Relaxed structures: F-43m SiGe(110) on Cmcm Sr2Ta2O7(010)

1 cell of SiGe(110) on 1 of Sr2Ta2O7(010), with [1-10] along [100]; the film is strained by +2.9% and +1.1% in the plane and −1.2% along its normal. The learned potential PET-MAD placed the film on the substrate, for up to three pairs of terminations. DFT then relaxed up to 6 Å on each side of the interface, with the rest of the substrate held and the rest of the film rigid, and the same atoms of each slab alone.

The interface (Ge12H2O28Si12Sr8Ta8), relaxed in r2SCAN+rVV10:
70
Lattice="3.9549 0 0 0 5.6893 0 0 0 64" pbc="T T F"
O 1.979 2.858 7.39
O 1.978 5.657 7.402
Sr 0 4.257 7.896
Ta 1.979 1.418 8.509
O 0 1.422 8.872
O 1.977 0.03 10.239
O 1.975 2.824 10.231
Sr 0.005 1.424 11.476
Ta 1.982 4.268 11.463
O 0 4.267 11.672
O 1.977 0 12.953
O 1.977 2.845 12.953
O 0 1.422 14.235
Sr 0 4.267 14.408
Ta 1.977 1.422 14.45
O 1.977 2.893 15.658
O 1.977 5.641 15.658
O 0 4.267 17.018
Ta 1.977 4.267 17.304
O 1.977 2.907 18.576
O 1.977 5.627 18.576
Sr 0 1.422 18.741
Sr 1.977 4.267 20.758
O 0 0.062 20.924
O 0 2.783 20.924
Ta 0 1.422 22.195
O 1.977 1.422 22.481
O 0 0.048 23.841
O 0 2.796 23.841
Ta 0 4.267 25.049
Sr 1.977 1.422 25.091
O 1.977 4.267 25.264
O 0 0 26.546
O 0 2.845 26.546
O 1.978 1.422 27.86
Ta 0 1.401 28.038
Sr 1.978 4.268 27.962
O 0 3.071 29.076
O 0 0.107 29.423
O 1.978 4.298 30.655
Ta 0.001 3.999 30.851
O 0.001 2.373 31.605
Sr 1.978 1 31.974
O 0.001 5.143 32.519
Ge 1.978 3.182 34.174
Si 0.001 4.516 34.179
Ge 0.001 0.452 36.007
Si 1.979 1.852 36.115
Ge 1.978 3.276 38.042
Si 0 4.684 37.966
Ge 0 0.419 39.946
Si 1.978 1.826 39.946
Ge 1.977 3.264 41.878
Si 0.001 4.671 41.879
Ge 0 0.419 43.811
Si 1.978 1.826 43.811
Ge 1.977 3.264 45.743
Si 0.001 4.671 45.744
Ge 0 0.419 47.676
Si 1.978 1.826 47.676
Ge 1.977 3.264 49.608
Si 0.001 4.671 49.609
Ge 0.005 0.419 51.538
Si 1.981 1.828 51.542
Ge 1.986 3.271 53.468
Si 0.008 4.666 53.47
Ge 0.009 0.456 55.342
Si 1.986 1.806 55.358
H 1.987 2.629 56.605
H 0.01 5.305 56.63

The strained slab of F-43m SiGe(110) alone (Ge12H2Si12), relaxed in r2SCAN+rVV10:
26
Lattice="3.9549 0 0 0 5.6893 0 0 0 35.84" pbc="T T F"
Ge 1.973 3.136 6.594
Si 3.95 4.302 7.321
Ge 3.951 0.5 8.718
Si 1.974 1.876 8.687
Ge 1.973 3.263 10.653
Si 3.951 4.674 10.653
Ge 3.949 0.427 12.599
Si 1.972 1.834 12.6
Ge 1.971 3.272 14.532
Si 3.95 4.679 14.532
Ge 3.949 0.427 16.464
Si 1.972 1.834 16.465
Ge 1.971 3.272 18.397
Si 3.95 4.679 18.397
Ge 3.949 0.427 20.329
Si 1.972 1.834 20.33
Ge 1.971 3.272 22.262
Si 3.95 4.679 22.262
Ge 3.954 0.427 24.191
Si 1.975 1.836 24.196
Ge 1.98 3.279 26.121
Si 0.002 4.674 26.123
Ge 0.003 0.464 27.995
Si 1.981 1.814 28.011
H 1.981 2.637 29.259
H 0.004 5.313 29.284
